Relaxed structures: Im-3m Mo(100) on I41/amd Mo2N(001)

2 cells of Mo(100) on 1 of Mo2N(001), with [011] along [100]; the film is strained by −4.4% and −4.4% in the plane and +2.6% along its normal. The learned potential PET-MAD placed the film on the substrate, for up to three pairs of terminations. DFT then relaxed up to 6 Å on each side of the interface, with the rest of the substrate held and the rest of the film rigid, and the same atoms of each slab alone.

The interface (Mo28N6), relaxed in r2SCAN+rVV10:
34
Lattice="4.2552 0 0 0 4.2552 0 0 0 38.4" pbc="T T F"
N 4.229 2.052 7.622
Mo 2.103 2.256 7.917
Mo 4.241 4.224 7.964
Mo 2.103 0.007 9.673
Mo 4.226 2.08 9.791
N 2.089 2.107 9.913
Mo 4.222 0.022 11.718
N 2.078 0.001 11.799
Mo 2.145 2.131 11.983
Mo 0.007 2.122 13.705
N 0.01 4.247 13.808
Mo 2.136 4.248 13.877
Mo 2.137 2.131 15.575
N 0.008 2.113 15.807
Mo 0.008 4.245 15.917
N 2.134 2.12 17.636
Mo 2.134 4.249 17.787
Mo 0.008 2.121 17.911
Mo 2.137 2.122 19.702
Mo 0.009 4.249 19.663
Mo 0.009 2.123 21.295
Mo 2.137 4.251 21.26
Mo 2.137 2.124 22.919
Mo 0.009 4.252 22.907
Mo 0.01 2.125 24.525
Mo 2.138 4.252 24.503
Mo 2.138 2.125 26.174
Mo 0.01 4.253 26.174
Mo 0.009 2.125 27.772
Mo 2.137 4.253 27.772
Mo 2.141 2.125 29.458
Mo 0.013 4.252 29.458
Mo 0.019 2.125 30.933
Mo 2.147 4.252 30.933

The strained slab of Im-3m Mo(100) alone (Mo16), relaxed in r2SCAN+rVV10:
16
Lattice="4.2552 0 0 0 4.2552 0 0 0 25.6" pbc="T T F"
Mo 0.027 0.207 7.215
Mo 2.154 2.012 7.215
Mo 2.153 0.041 8.71
Mo 0.026 2.179 8.71
Mo 0.025 0.043 10.377
Mo 2.153 2.178 10.377
Mo 2.153 0.041 11.97
Mo 0.025 2.179 11.97
Mo 0.025 0.046 13.622
Mo 2.153 2.174 13.622
Mo 2.152 0.046 15.221
Mo 0.025 2.174 15.221
Mo 0.028 0.046 16.906
Mo 2.156 2.173 16.906
Mo 2.162 0.046 18.382
Mo 0.035 2.173 18.382
